Relaxed structures from a DFT study of Ge on Se's site in free-standing monolayer InSe

They can include metastable forms and reference structures, such as a clean host or a free molecule. Learned potentials proposed many of the starting structures, and made any amorphous part.

A slab (GeIn72Se71, charge +1, net moment 1 μB), relaxed in r2SCAN+rVV10:
144
Lattice="24.0428 0 0 -12.0214 20.8217 0 0 0 21" pbc="T T F"
Se 4.082 2.296 7.76
Se 8.053 2.307 7.814
Se 12.042 2.308 7.833
Se 6.032 5.795 7.812
Se 10.037 5.787 7.818
Se 14.037 5.783 7.841
Se 2.025 5.856 7.759
Se 0 9.265 7.85
Se 4.02 9.291 7.814
Se 8.027 9.268 7.816
Se 12.034 9.259 7.83
Se 16.037 9.256 7.847
Se -6.005 12.725 7.85
Se 2.004 12.736 7.84
Se 6.015 12.743 7.83
Se 10.023 12.733 7.837
Se 14.032 12.728 7.845
Se -8.009 16.194 7.849
Se 0.002 16.196 7.847
Se -6 19.66 7.848
Se -1.993 19.66 7.84
Se 0.067 2.341 7.925
Se 16.039 2.307 7.859
Se 20.038 2.3 7.944
Se -1.997 5.794 7.932
Se 18.038 5.783 7.866
Se -4.003 9.255 7.853
Se -2.003 12.724 7.852
Se -4.006 16.194 7.851
Se 4.01 16.201 7.855
Se 8.012 16.204 7.855
Se 12.024 16.197 7.86
Se -10.003 19.659 7.912
Se 2.012 19.665 7.857
Se 6.012 19.666 7.881
Se 10.006 19.669 7.925
In 2.167 3.564 9.032
In 0.014 0.001 9.12
In 4.052 0.03 9.12
In 8.034 0.004 9.111
In 12.024 0.002 9.122
In 16.018 0 9.148
In -1.976 3.468 9.116
In 6.059 3.477 9.075
In 10.042 3.478 9.099
In 14.025 3.473 9.121
In 12.029 6.947 9.106
In 0.057 6.968 9.126
In 4.038 6.978 9.074
In 8.039 6.954 9.088
In 16.02 6.95 9.129
In -6.01 10.417 9.128
In -2.004 10.419 9.133
In 2.018 10.427 9.112
In 6.03 10.428 9.097
In 10.028 10.413 9.104
In 14.028 10.412 9.117
In -8.008 13.876 9.125
In -4.004 13.883 9.129
In 0.002 13.885 9.125
In 4.01 13.882 9.121
In 8.017 13.877 9.117
In 12.026 13.868 9.124
In -6.004 17.347 9.13
In 2 17.349 9.131
In 6.005 17.34 9.146
In 10.016 17.312 9.149
In 14.037 17.311 9.147
In -2 17.351 9.124
In 17.996 3.489 9.158
In 20.005 6.971 9.155
In 7.982 20.794 9.196
In 2.232 3.612 11.823
In 4.019 0.024 11.902
In 8.021 0.005 11.898
In 12.01 0 11.908
In 6.076 3.484 11.863
In 10.034 3.479 11.884
In 13.997 3.474 11.907
In 17.928 3.493 11.938
In 0.032 6.947 11.908
In 12.022 6.948 11.892
In 4.054 6.994 11.862
In 8.039 6.955 11.873
In 16.007 6.955 11.916
In 19.979 6.988 11.936
In -6.017 10.422 11.915
In -2.006 10.416 11.918
In 2.012 10.417 11.899
In 6.028 10.423 11.883
In 10.025 10.407 11.89
In 14.024 10.411 11.903
In -8.009 13.871 11.912
In -4.005 13.884 11.915
In -0.002 13.882 11.91
In 4.002 13.872 11.907
In 8.005 13.854 11.903
In 12.023 13.855 11.911
In -6.009 17.348 11.915
In 1.991 17.344 11.916
In 5.992 17.328 11.933
In 9.985 17.251 11.93
In 14.037 17.284 11.929
In -2.005 17.35 11.909
In 3.978 20.816 11.935
In 21.823 3.52 11.978
In 11.948 20.603 11.972
In 7.963 20.787 11.972
Ge 0.066 2.341 12.46
Se 6.029 5.795 13.136
Se 4.082 2.339 13.175
Se 8.041 2.32 13.169
Se 12.01 2.313 13.185
Se 15.973 2.306 13.221
Se 19.92 2.3 13.236
Se -2.019 5.822 13.182
Se 2.068 5.846 13.181
Se 10.022 5.788 13.164
Se 14.013 5.786 13.184
Se 18.007 5.796 13.216
Se -4.013 9.281 13.215
Se 0.007 9.251 13.18
Se 4.028 9.278 13.168
Se 8.021 9.256 13.163
Se 12.023 9.255 13.176
Se 16.026 9.263 13.191
Se -6.007 12.728 13.194
Se -2.002 12.726 13.191
Se 1.999 12.72 13.184
Se 6.005 12.716 13.183
Se 10.015 12.713 13.181
Se 14.03 12.718 13.189
Se 7.981 16.148 13.215
Se -7.997 16.177 13.21
Se -4.008 16.198 13.19
Se -0.01 16.19 13.192
Se 3.987 16.179 13.196
Se 12.019 16.167 13.207
Se -9.996 19.631 13.182
Se 5.968 19.639 13.23
Se 9.946 19.563 13.241
Se -6.016 19.675 13.175
Se -2.013 19.664 13.184
Se 1.979 19.656 13.197

A slab (GeIn72Se71, charge +1, net moment 3 μB), relaxed in r2SCAN+rVV10:
144
Lattice="24.0428 0 0 -12.0214 20.8217 0 0 0 21" pbc="T T F"
Se -0.002 2.315 7.796
Se 4.039 2.299 7.843
Se 8.024 2.308 7.85
Se 20.003 2.298 7.834
Se -2.007 5.818 7.842
Se 2.006 5.817 7.844
Se 6.018 5.788 7.85
Se 18.023 5.786 7.85
Se -0.001 9.27 7.849
Se 12.02 16.184 7.849
Se -9.989 19.642 7.837
Se 9.985 19.642 7.838
Se -5.998 19.656 7.846
Se 5.996 19.655 7.847
Se 12.02 2.311 7.858
Se 16.017 2.308 7.85
Se 10.019 5.782 7.856
Se 14.022 5.782 7.856
Se -4.01 9.265 7.853
Se 4.007 9.265 7.851
Se 8.013 9.257 7.856
Se 12.02 9.253 7.858
Se 16.027 9.256 7.856
Se -6.01 12.724 7.858
Se -2.005 12.728 7.861
Se 2.002 12.727 7.86
Se 6.008 12.724 7.859
Se 10.015 12.722 7.856
Se 14.026 12.722 7.856
Se -8.006 16.186 7.851
Se -4.005 16.192 7.861
Se -0.001 16.194 7.859
Se 4.002 16.191 7.86
Se 8.002 16.186 7.851
Se -2.002 19.661 7.86
Se 1.999 19.661 7.859
In 2.018 3.477 9.018
In 22.021 3.477 9.014
In 12.019 20.804 9.008
In 12.02 -0.001 9.137
In 6.042 3.479 9.123
In 10.023 3.472 9.135
In 14.017 3.472 9.134
In 18.004 3.477 9.12
In 8.025 6.947 9.131
In 12.02 6.942 9.135
In 16.016 6.947 9.131
In -0.002 6.975 9.127
In 4.03 6.962 9.123
In 20.011 6.961 9.123
In -2.008 10.42 9.135
In 2.006 10.42 9.135
In 6.015 10.414 9.136
In 10.019 10.409 9.135
In 14.022 10.409 9.135
In 18.025 10.415 9.136
In -4.009 13.88 9.139
In -0.001 13.884 9.138
In 4.006 13.879 9.139
In 8.012 13.872 9.135
In 12.02 13.867 9.132
In 16.029 13.873 9.135
In -6.005 17.344 9.133
In -2.001 17.348 9.138
In 1.999 17.349 9.138
In 6.002 17.341 9.134
In 10.009 17.317 9.122
In 14.031 17.319 9.122
In -7.989 20.802 9.123
In -4 20.818 9.133
In 3.996 20.818 9.133
In 7.982 20.806 9.122
In 2.097 3.525 11.823
In 21.933 3.526 11.815
In 12.019 20.696 11.806
In 6.048 3.487 11.909
In 10.023 3.472 11.922
In 14.016 3.473 11.922
In 17.989 3.487 11.907
In 8.03 6.949 11.919
In 12.021 6.942 11.922
In 16.011 6.949 11.919
In -0.003 6.954 11.907
In 4.039 6.964 11.91
In 20.002 6.963 11.91
In -2.006 10.416 11.922
In 2.003 10.415 11.923
In 6.015 10.413 11.924
In 10.019 10.409 11.922
In 14.021 10.409 11.922
In 18.024 10.414 11.924
In -4.008 13.88 11.925
In -0.002 13.883 11.925
In 4.004 13.88 11.925
In 8.012 13.872 11.923
In 12.019 13.863 11.919
In 16.028 13.873 11.923
In -6.007 17.347 11.921
In -2.002 17.349 11.924
In 1.999 17.348 11.924
In 6.004 17.345 11.921
In 10.012 17.313 11.909
In 14.027 17.311 11.909
In -7.998 20.812 11.903
In -4.002 20.819 11.92
In -0.001 20.819 11.924
In 3.997 20.817 11.92
In 7.999 20.811 11.903
Ge -0.011 2.302 13.168
Se 4.005 2.32 13.162
Se 8.016 2.31 13.203
Se 12.02 2.311 13.202
Se 16.024 2.309 13.201
Se 20.033 2.318 13.165
Se -2.01 5.774 13.167
Se 2.009 5.778 13.165
Se 6.018 5.788 13.194
Se 10.019 5.782 13.2
Se 14.022 5.782 13.201
Se 18.025 5.787 13.194
Se -0.002 9.247 13.198
Se -4.008 9.255 13.203
Se 4.005 9.257 13.204
Se 8.015 9.255 13.201
Se 12.02 9.253 13.2
Se 16.026 9.254 13.201
Se -6.011 12.724 13.203
Se -2.004 12.722 13.202
Se 2.001 12.723 13.202
Se 6.008 12.724 13.202
Se 10.016 12.722 13.201
Se 14.024 12.722 13.201
Se -8.013 16.194 13.202
Se -4.009 16.195 13.2
Se -0.002 16.193 13.204
Se 4.006 16.194 13.201
Se 8.01 16.192 13.201
Se 12.019 16.188 13.194
Se -10.029 19.666 13.161
Se -6.016 19.666 13.198
Se -2.006 19.664 13.2
Se 2.002 19.663 13.2
Se 6.013 19.666 13.194
Se 10.025 19.664 13.167

A slab (GeIn72Se71, charge +2), relaxed in HSE06:
144
Lattice="24.2335 0 0 -12.1167 20.9868 0 0 0 21" pbc="T T F"
Se 0.271 2.366 7.255
Se 2.131 6.006 7.38
Se -2.06 6.155 7.428
Se 4.218 2.246 7.588
Se 0.023 9.476 7.619
Se 6.125 5.842 7.703
Se -4.085 9.39 7.716
Se 4.099 9.43 7.703
Se 8.173 2.309 7.77
Se 10.133 5.831 7.8
Se 18.104 5.777 7.817
Se 12.119 9.347 7.844
Se 16.13 9.347 7.831
Se 8.11 9.368 7.795
Se -6.09 12.88 7.835
Se -2.023 12.895 7.773
Se 2.062 12.926 7.784
Se 12.181 2.323 7.868
In -1.762 3.702 7.852
Se 14.135 5.814 7.872
Se 6.105 12.912 7.851
Se 10.109 12.881 7.899
Se 14.115 12.87 7.889
Se -8.134 16.393 7.937
Se -4.044 16.356 7.853
Se 0.039 16.378 7.857
Se 4.11 16.415 7.932
Se -6.05 19.811 7.856
Se -1.97 19.825 7.854
Se 16.25 2.329 7.978
Se 8.14 16.438 8.042
Se 12.101 16.394 8.014
Se 2.113 19.865 7.963
Se -10.196 19.914 8.072
Se 6.194 19.96 8.126
Se 10.139 19.958 8.172
In 2.294 3.702 8.63
In 0.148 7.111 8.73
In 6.137 3.499 8.945
In 4.093 7.066 8.87
In 8.108 7.019 9.018
In 20.097 7.075 8.955
In -2.021 10.538 8.952
In 6.095 10.544 9.043
In 2.058 10.564 8.957
In 8.112 0.004 9.075
In 12.14 0.005 9.147
In 4.091 0.051 9.093
In 0.019 0.407 9.127
In 10.136 3.509 9.073
In 12.106 7.013 9.096
In 16.109 7.043 9.105
In -6.081 10.539 9.058
In 10.103 10.514 9.103
In 14.117 10.519 9.112
In -8.093 14.023 9.139
In -4.04 14.015 9.08
In 0.012 14.022 9.058
In 4.069 14.036 9.112
In -6.048 17.5 9.143
In -2.007 17.498 9.112
Se 20.569 2.643 9.229
In 14.145 3.502 9.158
In 8.099 14.025 9.177
In 12.115 14.003 9.192
In 2.039 17.509 9.173
In 16.182 0.036 9.309
In -10.11 17.526 9.272
In 6.079 17.538 9.276
In 17.954 3.705 9.406
In 10.152 17.53 9.351
In 8.162 20.821 9.625
Ge -0.025 1.855 11.37
In 2.116 3.461 11.408
In 0.016 6.904 11.513
In 21.93 3.11 11.665
In 6.061 3.485 11.749
In 4.001 6.946 11.678
In 20.122 6.958 11.748
In -2.022 10.451 11.748
In 8.062 6.989 11.818
In 1.997 10.436 11.755
In 6.036 10.452 11.843
In 10.07 3.5 11.873
In 12.085 6.997 11.897
In 16.124 7.006 11.916
In 10.08 10.468 11.906
In 14.122 10.481 11.912
In 18.18 10.465 11.86
In 4.01 13.934 11.912
In 16.172 13.945 11.939
In -4.031 13.961 11.88
In -0.011 13.954 11.858
In -6.045 17.465 11.941
In -2.027 17.466 11.913
In -8.066 20.983 11.901
In -4.041 20.979 11.877
In -0.035 20.974 11.947
In 14.082 3.49 11.968
In 8.05 13.923 11.974
In 12.112 13.93 11.993
In 1.989 17.45 11.971
In 6.002 17.43 12.077
In 14.149 17.377 12.064
In 3.983 20.966 12.11
In 18.009 3.514 12.196
In 10.087 17.381 12.16
In 8.008 20.825 12.415
Se -2.025 5.557 12.591
Se 1.936 5.68 12.815
Se -0.03 9.147 12.905
In 12.062 20.817 12.933
Se 3.951 2.401 12.967
Se 5.992 5.812 12.988
Se -4 9.247 13.034
Se 3.985 9.231 13.006
Se 8.025 2.342 13.094
Se 10.052 5.829 13.123
Se 8.04 9.29 13.115
Se 16.165 9.331 13.148
Se -2.014 12.732 13.082
Se 1.977 12.718 13.094
Se -6.025 12.768 13.149
Se 12.052 2.331 13.185
Se 14.112 5.843 13.17
Se 18.184 5.921 13.218
Se 12.104 9.314 13.163
Se 6.011 12.744 13.169
Se 10.078 12.77 13.218
Se 14.156 12.786 13.208
Se 3.971 16.23 13.242
Se -8.021 16.256 13.239
Se -4.029 16.278 13.169
Se -0.035 16.256 13.17
Se -6.058 19.826 13.159
Se -2.058 19.801 13.171
Se 20.104 2.316 13.348
Se 8.023 16.226 13.306
Se 12.139 16.231 13.339
Se 1.938 19.776 13.255
Se 16.021 2.316 13.376
Se -9.913 19.689 13.407
Se 5.906 19.709 13.462
Se 9.957 19.569 13.745

A slab (GeIn72Se71), relaxed in HSE06:
144
Lattice="24.2335 0 0 -12.1167 20.9868 0 0 0 21" pbc="T T F"
Se 4.04 2.328 7.849
Se 8.081 2.329 7.817
Se 12.118 2.327 7.811
Se 16.154 2.328 7.824
Se 2.017 5.835 7.848
Se 6.055 5.828 7.825
Se 10.097 5.829 7.807
Se 14.138 5.829 7.81
Se 18.179 5.827 7.831
Se -4.038 9.331 7.823
Se 4.038 9.332 7.82
Se 8.077 9.328 7.809
Se 12.117 9.328 7.804
Se 16.157 9.327 7.811
Se -6.055 12.828 7.813
Se -2.018 12.824 7.827
Se 2.019 12.824 7.827
Se 6.055 12.829 7.814
Se 10.097 12.827 7.812
Se 14.137 12.826 7.812
Se -8.075 16.322 7.823
Se -4.04 16.325 7.826
Se 0.001 16.323 7.824
Se 4.041 16.326 7.829
Se 8.074 16.323 7.826
Se 12.116 16.327 7.832
Se -6.069 19.826 7.849
Se -2.021 19.82 7.825
Se 2.023 19.82 7.828
Se 20.193 2.328 7.857
Se -2.018 5.833 7.851
Se 0 9.317 7.851
Se -10.097 19.822 7.856
Se 6.069 19.827 7.856
Se 10.095 19.822 7.859
Se -0.001 2.334 7.997
In 4.032 0.004 9.114
In 8.08 0.003 9.082
In 12.117 0 9.075
In 16.153 0.003 9.089
In 20.2 0.004 9.121
In 6.069 3.496 9.08
In 10.102 3.498 9.063
In 14.132 3.499 9.067
In 18.165 3.497 9.088
In -4.042 7.005 9.086
In 0 6.989 9.114
In 4.043 7.006 9.081
In 8.081 6.997 9.064
In 12.117 6.997 9.059
In 16.153 6.998 9.069
In -6.061 10.497 9.068
In -2.024 10.495 9.087
In 2.024 10.495 9.085
In 6.062 10.497 9.066
In 10.099 10.492 9.061
In 14.135 10.493 9.062
In -8.076 13.987 9.068
In -4.039 13.991 9.077
In 0 13.992 9.08
In 4.04 13.991 9.078
In 8.077 13.987 9.07
In 12.117 13.987 9.071
In -10.092 17.48 9.087
In -6.06 17.485 9.085
In -2.019 17.489 9.078
In 2.019 17.489 9.081
In 6.059 17.485 9.091
In 10.092 17.48 9.09
In 2.07 3.529 9.158
In 22.165 3.528 9.163
In 12.116 20.935 9.169
In 4.04 0.001 11.916
In 8.089 0.002 11.881
In 12.117 0 11.875
In 16.146 0.001 11.888
In 20.196 0.001 11.922
In 6.114 3.504 11.878
In 10.114 3.501 11.862
In 14.12 3.5 11.866
In 18.119 3.504 11.885
In 0.001 6.994 11.916
In 4.073 7.04 11.879
In 8.091 7.003 11.863
In 12.117 6.999 11.858
In 16.142 7.003 11.867
In 20.161 7.04 11.883
In -2.026 10.501 11.886
In 2.027 10.501 11.884
In 6.069 10.506 11.864
In 10.101 10.491 11.86
In 14.133 10.491 11.861
In 18.165 10.506 11.866
In -4.038 13.991 11.877
In 0 13.994 11.879
In 4.039 13.991 11.878
In 8.072 13.976 11.868
In 12.117 13.975 11.869
In 16.162 13.975 11.867
In 10.076 17.438 11.887
In 14.158 17.436 11.884
In -6.054 17.479 11.884
In -2.016 17.487 11.877
In 2.017 17.487 11.88
In 6.056 17.48 11.89
In 2.168 3.583 11.991
In 22.067 3.583 11.996
In 12.119 20.818 12.004
Ge 0.001 2.334 12.651
Se 8.12 2.332 13.138
Se 12.116 2.331 13.129
Se 16.113 2.332 13.144
Se 6.079 5.841 13.126
Se 10.105 5.832 13.117
Se 14.127 5.833 13.12
Se 18.154 5.842 13.131
Se 0.001 9.344 13.138
Se 8.084 9.332 13.118
Se 12.117 9.327 13.117
Se 16.149 9.333 13.121
Se -4.059 9.363 13.142
Se 4.06 9.362 13.14
Se -6.057 12.825 13.132
Se -2.019 12.833 13.135
Se 2.019 12.832 13.135
Se 6.058 12.824 13.131
Se 10.096 12.815 13.122
Se 14.138 12.816 13.122
Se -8.056 16.287 13.142
Se -4.031 16.32 13.134
Se 0 16.323 13.134
Se 4.031 16.319 13.137
Se 8.058 16.286 13.146
Se 12.117 16.298 13.133
Se -6.042 19.813 13.137
Se -2.013 19.817 13.132
Se 2.012 19.817 13.136
Se 6.043 19.813 13.143
Se 4.149 2.33 13.188
Se 20.086 2.33 13.194
Se -2.07 5.926 13.191
Se 2.073 5.925 13.188
Se -10.037 19.727 13.191
Se 10.041 19.727 13.196

A slab (GeIn72Se71, charge -1, net moment 1 μB), relaxed in r2SCAN+rVV10:
144
Lattice="24.0428 0 0 -12.0214 20.8217 0 0 0 21" pbc="T T F"
Se 8.004 2.31 7.797
Se 12.019 2.309 7.782
Se 16.035 2.31 7.796
Se 5.995 5.775 7.812
Se 10.011 5.78 7.776
Se 14.028 5.78 7.778
Se 18.045 5.773 7.812
Se -4.003 9.245 7.797
Se -0.002 9.226 7.838
Se 3.999 9.246 7.798
Se 8.008 9.25 7.776
Se 16.031 9.25 7.778
Se 12.02 9.253 7.767
Se -6.01 12.724 7.782
Se -2.004 12.715 7.795
Se 2 12.716 7.793
Se 6.006 12.724 7.782
Se 10.016 12.729 7.777
Se 14.023 12.729 7.779
Se -8.02 16.203 7.797
Se -4.015 16.198 7.796
Se -0.002 16.193 7.793
Se 4.011 16.198 7.795
Se 8.015 16.201 7.798
Se 12.018 16.21 7.811
Se -6.037 19.677 7.837
Se -2.012 19.666 7.793
Se 2.009 19.666 7.795
Se 6.033 19.677 7.841
Se 3.976 2.315 7.86
Se 20.061 2.314 7.863
Se -1.992 5.758 7.861
Se 1.99 5.757 7.857
Se -10.034 19.686 7.864
Se 10.029 19.685 7.859
Se -0.002 2.313 8.066
In 12.019 6.937 9.042
In 10.014 10.41 9.042
In 14.025 10.411 9.043
In 3.98 0.014 9.148
In 8.006 0.001 9.081
In 16.032 0.004 9.083
In 20.059 0.012 9.148
In 5.996 3.458 9.094
In 10.013 3.466 9.054
In 14.026 3.465 9.055
In 18.04 3.457 9.094
In -3.993 6.933 9.095
In 0 6.911 9.146
In 3.989 6.934 9.093
In 8.007 6.936 9.057
In 16.034 6.935 9.059
In -6.007 10.408 9.055
In -2.006 10.401 9.082
In 2.002 10.403 9.082
In 6.005 10.408 9.055
In -8.014 13.885 9.055
In -4.008 13.88 9.063
In -0.002 13.876 9.065
In 4.004 13.88 9.062
In 8.011 13.883 9.056
In 12.019 13.889 9.059
In -10.018 17.365 9.096
In -6.021 17.355 9.082
In -2.008 17.352 9.065
In 2.004 17.351 9.066
In 6.015 17.352 9.084
In 10.011 17.365 9.094
In -0.003 20.819 9.062
In 2.046 3.496 9.284
In 21.995 3.495 9.286
In 12.016 20.771 9.284
In 10.025 3.471 11.837
In 14.013 3.47 11.838
In 8.016 6.942 11.84
In 12.019 6.942 11.825
In 16.024 6.94 11.841
In 6.015 10.416 11.837
In 10.018 10.408 11.825
In 14.021 10.409 11.826
In 18.025 10.417 11.837
In -8.011 13.872 11.837
In -4.009 13.879 11.847
In -0.001 13.879 11.849
In 4.004 13.879 11.846
In 8.008 13.871 11.838
In 12.019 13.878 11.841
In 2.002 17.35 11.849
In -2.006 17.35 11.849
In -0.003 20.819 11.846
In 3.994 0.01 11.938
In 8.02 0.002 11.864
In 16.021 0.003 11.867
In 20.052 0.008 11.939
In 6.032 3.464 11.875
In 18.002 3.464 11.875
In 0.001 6.921 11.937
In -4.017 6.962 11.877
In 4.012 6.96 11.874
In -2.012 10.41 11.865
In 2.008 10.413 11.865
In -10.003 17.332 11.877
In -6.016 17.343 11.865
In 6.011 17.343 11.868
In 10 17.333 11.876
In 2.006 3.473 12.097
In 22.03 3.478 12.099
In 12.024 20.809 12.096
Se 8.057 2.313 13.138
Se 12.019 2.312 13.117
Se 15.979 2.314 13.142
Se 6.032 5.796 13.131
Se 10.026 5.788 13.109
Se 14.012 5.788 13.109
Se 18.008 5.795 13.133
Se -4.034 9.29 13.141
Se -0.001 9.286 13.144
Se 4.029 9.289 13.138
Se 8.022 9.259 13.11
Se 12.02 9.253 13.103
Se 16.018 9.258 13.109
Se -6.012 12.722 13.118
Se -2.006 12.734 13.127
Se 2.002 12.735 13.129
Se 6.008 12.722 13.118
Se 10.015 12.712 13.108
Se 14.024 12.713 13.108
Se -7.995 16.152 13.142
Se -3.999 16.187 13.126
Se -0.002 16.193 13.121
Se 3.995 16.186 13.128
Se 7.992 16.152 13.141
Se 12.019 16.168 13.133
Se -5.981 19.647 13.146
Se 5.979 19.648 13.145
Se -1.994 19.658 13.128
Se 1.99 19.658 13.127
Ge -0.004 2.311 13.209
Se 4.126 2.305 13.229
Se 19.911 2.305 13.229
Se -2.057 5.893 13.23
Se 2.056 5.891 13.23
Se -9.95 19.564 13.229
Se 9.95 19.563 13.233

A slab (GeIn72Se71, charge -1, net moment 1 μB), relaxed in r2SCAN+rVV10:
144
Lattice="24.0428 0 0 -12.0214 20.8217 0 0 0 21" pbc="T T F"
Se 3.987 2.316 7.843
Se 8.012 2.313 7.797
Se 12.024 2.31 7.787
Se 16.036 2.31 7.804
Se -1.992 5.763 7.849
Se 1.994 5.767 7.844
Se 6.001 5.779 7.807
Se 10.016 5.783 7.782
Se 14.03 5.782 7.784
Se 18.045 5.775 7.811
Se -4.001 9.249 7.8
Se 0.002 9.233 7.837
Se 4.005 9.253 7.801
Se 8.013 9.253 7.783
Se 12.022 9.254 7.773
Se 16.031 9.251 7.78
Se -6.006 12.726 7.781
Se -1.999 12.72 7.802
Se 2.005 12.721 7.806
Se 6.009 12.728 7.789
Se 10.018 12.729 7.783
Se 14.024 12.728 7.778
Se -8.015 16.201 7.795
Se -4.007 16.199 7.798
Se 0.004 16.196 7.801
Se 4.013 16.2 7.809
Se 8.014 16.201 7.804
Se 12.02 16.21 7.809
Se -10.032 19.686 7.842
Se -6.028 19.677 7.831
Se -2.004 19.666 7.802
Se 2.013 19.667 7.809
Se 6.033 19.677 7.846
Se 20.058 2.314 7.858
Se 10.03 19.685 7.853
Se 0 2.312 8.048
In 14.026 10.412 9.048
In 3.984 0.014 9.129
In 8.011 0.005 9.082
In 12.024 0.002 9.073
In 16.037 0.006 9.094
In 20.062 0.014 9.147
In 5.999 3.46 9.087
In 10.018 3.468 9.059
In 14.029 3.468 9.063
In 18.045 3.46 9.097
In -3.99 6.933 9.091
In 0.002 6.914 9.136
In 3.992 6.935 9.088
In 8.008 6.937 9.062
In 12.023 6.94 9.051
In 16.037 6.936 9.062
In -6.008 10.41 9.056
In -2.004 10.404 9.086
In 2.006 10.405 9.088
In 6.01 10.411 9.062
In 10.019 10.412 9.051
In -8.013 13.884 9.054
In -4.007 13.881 9.066
In 0.001 13.88 9.077
In 4.01 13.882 9.075
In 8.015 13.884 9.064
In 12.022 13.891 9.06
In -10.014 17.371 9.085
In -6.015 17.355 9.08
In -2.003 17.352 9.074
In 2.007 17.353 9.081
In 6.019 17.355 9.095
In 10.015 17.369 9.092
In 2.05 3.498 9.261
In 21.999 3.497 9.271
In 12.025 20.77 9.269
In 10.028 3.47 11.842
In 14.015 3.47 11.845
In 8.015 6.941 11.844
In 12.022 6.942 11.835
In 16.029 6.942 11.845
In -6.014 10.42 11.839
In 6.016 10.42 11.845
In 10.021 10.41 11.835
In 14.025 10.411 11.832
In -8.008 13.874 11.837
In 8.01 13.873 11.847
In 12.023 13.882 11.843
In 3.992 0.012 11.921
In 8.019 0.005 11.866
In 12.022 0.001 11.858
In 16.026 0.004 11.879
In 20.054 0.01 11.938
In 6.033 3.463 11.869
In 18.009 3.464 11.879
In 0.002 6.923 11.928
In -4.01 6.959 11.873
In 4.012 6.962 11.87
In -2.007 10.412 11.87
In 2.01 10.411 11.872
In -4.007 13.881 11.851
In 0.001 13.882 11.861
In 4.008 13.881 11.86
In -10.002 17.343 11.867
In -6.011 17.347 11.864
In 6.013 17.347 11.879
In 10.001 17.337 11.874
In -2.002 17.35 11.858
In 2.003 17.35 11.865
In -2.007 3.475 12.082
In 2.008 3.472 12.073
In -12.018 20.818 12.082
Se 8.056 2.316 13.14
Se 12.021 2.316 13.129
Se 15.985 2.318 13.149
Se 6.027 5.793 13.13
Se 10.026 5.787 13.114
Se 14.019 5.789 13.115
Se 18.016 5.796 13.135
Se -4.03 9.288 13.139
Se 0 9.281 13.149
Se 4.032 9.287 13.142
Se 8.023 9.258 13.115
Se 12.024 9.255 13.11
Se 16.023 9.261 13.113
Se -6.012 12.725 13.122
Se -2.006 12.735 13.134
Se 2.004 12.733 13.138
Se 6.013 12.723 13.131
Se 10.021 12.717 13.115
Se 14.028 12.717 13.111
Se -7.996 16.16 13.133
Se -4 16.189 13.131
Se -0.002 16.194 13.137
Se 3.999 16.188 13.142
Se 7.999 16.157 13.147
Se 12.025 16.177 13.129
Se -5.987 19.652 13.141
Se -1.996 19.66 13.134
Se 1.993 19.66 13.14
Ge 0.001 2.316 13.2
Se 4.119 2.305 13.216
Se 19.923 2.308 13.227
Se -2.05 5.887 13.223
Se 2.054 5.884 13.218
Se -9.949 19.576 13.22
Se 9.958 19.571 13.226
Se 5.987 19.651 13.157
